Relaxed structures: Cu(111) on LiCl(110) (rock salt structure)

The metal film is strained to fit the substrate, and the learned potential PET-MAD placed it. DFT then relaxed the substrate's upper half and the film's two nearest planes, with the rest of the film rigid.

The interface (30 Cl, 80 Cu and 30 Li atoms), relaxed in r2SCAN+rVV10:
140
Lattice="7.184 5.0798 0 -7.184 10.1597 0 0 0 26.8737" pbc="T T F"
Cl -0.008 2.537 5.5
Cl 3.584 2.537 5.5
Cl -3.6 7.617 5.5
Cl -0.008 7.617 5.5
Cl 3.584 7.617 5.5
Cl -0.008 12.697 5.5
Li -0.005 5.066 5.786
Li 3.587 5.066 5.786
Li -3.597 10.146 5.786
Li -0.005 10.146 5.786
Li 3.587 10.146 5.786
Li -0.005 15.226 5.786
Li 1.779 2.533 7.188
Li -1.813 7.612 7.188
Li 1.779 7.612 7.188
Li 5.371 7.612 7.188
Li -1.813 12.692 7.188
Li 1.779 12.692 7.188
Cl -1.802 5.078 7.337
Cl 1.79 5.078 7.337
Cl 5.381 5.078 7.337
Cl -5.394 10.158 7.337
Cl -1.802 10.158 7.337
Cl 1.79 10.158 7.337
Li 0 0 9.146
Cl 0 2.54 9.146
Cl 3.592 2.54 9.146
Li -3.592 5.08 9.146
Li 0 5.08 9.146
Li 3.592 5.08 9.146
Cl -3.592 7.62 9.146
Cl 0 7.62 9.146
Cl 3.592 7.62 9.146
Li -3.592 10.16 9.146
Li 0 10.16 9.146
Cl 0 12.7 9.146
Li -1.805 7.622 10.948
Li 1.802 7.619 10.946
Cl -5.391 10.16 10.948
Li 1.79 12.698 10.946
Li 1.798 2.54 10.954
Cl -1.792 5.085 10.958
Cl 1.794 5.087 10.956
Cl 5.383 5.077 10.965
Li 5.385 7.619 10.958
Cl 1.796 10.15 10.951
Cl -1.794 10.156 10.966
Li -1.806 12.696 10.975
Li -3.595 5.088 12.63
Li 0 5.055 12.636
Li 3.581 5.118 12.631
Li 0.022 10.138 12.63
Li -7.171 10.162 12.632
Li -3.617 10.158 12.625
Cl 0.005 2.528 12.663
Cl 3.559 2.537 12.674
Cl -3.614 7.62 12.658
Cl 0.01 7.602 12.708
Cl 3.594 7.645 12.676
Cl 0.03 12.696 12.66
Cu 0.231 1.887 15.134
Cu -4.06 7.993 15.126
Cu 0.582 12.817 15.133
Cu 2.766 2.137 15.161
Cu -1.198 3.947 15.227
Cu 1.327 4.196 15.234
Cu -2.633 5.935 15.245
Cu -0.124 6.201 15.224
Cu 2.391 6.434 15.23
Cu 4.9 6.694 15.225
Cu -1.553 8.264 15.234
Cu 0.954 8.513 15.193
Cu 3.474 8.752 15.173
Cu -5.505 10.017 15.227
Cu 2.027 10.755 15.228
Cu 3.839 4.437 15.276
Cu 6.334 4.691 15.265
Cu -2.982 10.268 15.289
Cu -0.489 10.52 15.291
Cu -1.919 12.559 15.252
Cu 1.57 1.317 17.227
Cu 0.13 3.326 17.245
Cu -2.748 7.404 17.241
Cu 2.286 7.908 17.233
Cu 4.797 8.16 17.243
Cu 1.93 12.238 17.209
Cu 2.64 3.575 17.257
Cu 5.161 3.84 17.282
Cu -1.299 5.375 17.273
Cu 1.21 5.627 17.272
Cu 3.728 5.885 17.282
Cu 6.253 6.148 17.257
Cu -0.224 7.656 17.255
Cu -4.185 9.416 17.259
Cu -1.664 9.682 17.294
Cu 0.856 9.936 17.276
Cu 3.365 10.188 17.263
Cu -3.105 11.727 17.271
Cu -0.572 11.988 17.262
Cu 0.494 14.248 17.254
Cu 0.386 0.466 19.305
Cu -1.05 2.498 19.305
Cu 1.464 2.752 19.305
Cu 3.978 3.006 19.305
Cu -2.487 4.53 19.305
Cu 0.027 4.784 19.305
Cu 2.542 5.038 19.305
Cu 5.056 5.292 19.305
Cu -3.924 6.562 19.305
Cu -1.41 6.816 19.305
Cu 1.105 7.07 19.305
Cu 3.619 7.324 19.305
Cu -5.361 8.594 19.305
Cu -2.846 8.848 19.305
Cu -0.332 9.102 19.305
Cu 2.182 9.356 19.305
Cu -4.283 10.88 19.305
Cu -1.769 11.134 19.305
Cu 0.746 11.388 19.305
Cu -0.691 13.42 19.305
Cu 0.267 1.906 21.361
Cu 2.781 2.16 21.361
Cu -1.17 3.937 21.361
Cu 1.344 4.191 21.361
Cu 3.859 4.445 21.361
Cu 6.373 4.699 21.361
Cu -2.607 5.969 21.361
Cu -0.092 6.223 21.361
Cu 2.422 6.477 21.361
Cu 4.936 6.731 21.361
Cu -4.044 8.001 21.361
Cu -1.529 8.255 21.361
Cu 0.985 8.509 21.361
Cu 3.499 8.763 21.361
Cu -5.48 10.033 21.361
Cu -2.966 10.287 21.361
Cu -0.452 10.541 21.361
Cu 2.063 10.795 21.361
Cu -1.888 12.573 21.361
Cu 0.626 12.827 21.361

The substrate's slab alone (30 Cl and 30 Li atoms), relaxed in r2SCAN+rVV10:
60
Lattice="7.184 5.0798 0 -7.184 10.1597 0 0 0 26.8737" pbc="T T F"
Cl -0.008 2.537 5.5
Cl 3.584 2.537 5.5
Cl -3.6 7.617 5.5
Cl -0.008 7.617 5.5
Cl 3.584 7.617 5.5
Cl -0.008 12.697 5.5
Li -0.005 5.066 5.786
Li 3.587 5.066 5.786
Li -3.597 10.146 5.786
Li -0.005 10.146 5.786
Li 3.587 10.146 5.786
Li -0.005 15.226 5.786
Li 1.779 2.533 7.188
Li -1.813 7.612 7.188
Li 1.779 7.612 7.188
Li 5.371 7.612 7.188
Li -1.813 12.692 7.188
Li 1.779 12.692 7.188
Cl -1.802 5.078 7.337
Cl 1.79 5.078 7.337
Cl 5.381 5.078 7.337
Cl -5.394 10.158 7.337
Cl -1.802 10.158 7.337
Cl 1.79 10.158 7.337
Li 0 0 9.146
Cl 0 2.54 9.146
Cl 3.592 2.54 9.146
Li -3.592 5.08 9.146
Li 0 5.08 9.146
Li 3.592 5.08 9.146
Cl -3.592 7.62 9.146
Cl 0 7.62 9.146
Cl 3.592 7.62 9.146
Li -3.592 10.16 9.146
Li 0 10.16 9.146
Cl 0 12.7 9.146
Cl -1.799 5.081 10.953
Cl 1.793 5.081 10.953
Cl 5.385 5.081 10.953
Cl -5.391 10.161 10.953
Cl -1.799 10.161 10.953
Cl 1.793 10.161 10.953
Li 1.777 2.536 11.1
Li -1.815 7.616 11.1
Li 1.777 7.616 11.1
Li 5.369 7.616 11.1
Li -1.815 12.696 11.1
Li 1.777 12.696 11.1
Li -0.007 5.041 12.503
Li 3.585 5.041 12.503
Li -3.599 10.121 12.503
Li -0.007 10.121 12.503
Li 3.585 10.121 12.503
Li -0.007 15.201 12.503
Cl -0.016 2.545 12.787
Cl 3.576 2.545 12.787
Cl -3.608 7.625 12.787
Cl -0.016 7.625 12.787
Cl 3.576 7.625 12.787
Cl -0.016 12.704 12.787

The strained film alone (80 Cu atoms), relaxed in r2SCAN+rVV10:
80
Lattice="7.184 5.0798 0 -7.184 10.1597 0 0 0 26.8737" pbc="T T F"
Cu 0.235 1.884 15.02
Cu 2.749 2.138 15.02
Cu -1.202 3.916 15.02
Cu 1.312 4.17 15.02
Cu 3.827 4.424 15.02
Cu 6.341 4.678 15.02
Cu -2.639 5.948 15.02
Cu -0.125 6.202 15.02
Cu 2.39 6.456 15.02
Cu 4.904 6.71 15.02
Cu -4.076 7.98 15.02
Cu -1.561 8.234 15.02
Cu 0.953 8.488 15.02
Cu 3.467 8.742 15.02
Cu -5.512 10.012 15.02
Cu -2.998 10.266 15.02
Cu -0.484 10.52 15.02
Cu 2.031 10.774 15.02
Cu -1.92 12.552 15.02
Cu 0.594 12.806 15.02
Cu 1.556 1.295 17.069
Cu 0.119 3.327 17.069
Cu 2.634 3.581 17.069
Cu 5.148 3.835 17.069
Cu -1.317 5.359 17.069
Cu 1.197 5.613 17.069
Cu 3.711 5.867 17.069
Cu 6.226 6.121 17.069
Cu -2.754 7.391 17.069
Cu -0.24 7.645 17.069
Cu 2.274 7.899 17.069
Cu 4.789 8.153 17.069
Cu -4.191 9.423 17.069
Cu -1.677 9.677 17.069
Cu 0.838 9.931 17.069
Cu 3.352 10.185 17.069
Cu -3.113 11.709 17.069
Cu -0.599 11.963 17.069
Cu 1.915 12.217 17.069
Cu 0.479 14.249 17.069
Cu 0.363 0.451 19.123
Cu -1.074 2.483 19.123
Cu 1.44 2.737 19.123
Cu 3.955 2.991 19.123
Cu -2.511 4.515 19.123
Cu 0.004 4.769 19.123
Cu 2.518 5.023 19.123
Cu 5.032 5.277 19.123
Cu -3.948 6.547 19.123
Cu -1.433 6.801 19.123
Cu 1.081 7.055 19.123
Cu 3.596 7.309 19.123
Cu -5.384 8.579 19.123
Cu -2.87 8.833 19.123
Cu -0.355 9.087 19.123
Cu 2.159 9.341 19.123
Cu -4.307 10.865 19.123
Cu -1.792 11.119 19.123
Cu 0.722 11.373 19.123
Cu -0.715 13.405 19.123
Cu 0.243 1.89 21.179
Cu 2.758 2.144 21.179
Cu -1.194 3.922 21.179
Cu 1.321 4.176 21.179
Cu 3.835 4.43 21.179
Cu 6.35 4.684 21.179
Cu -2.63 5.954 21.179
Cu -0.116 6.208 21.179
Cu 2.398 6.462 21.179
Cu 4.913 6.716 21.179
Cu -4.067 7.986 21.179
Cu -1.553 8.24 21.179
Cu 0.962 8.494 21.179
Cu 3.476 8.748 21.179
Cu -5.504 10.018 21.179
Cu -2.99 10.272 21.179
Cu -0.475 10.526 21.179
Cu 2.039 10.78 21.179
Cu -1.912 12.558 21.179
Cu 0.602 12.812 21.179
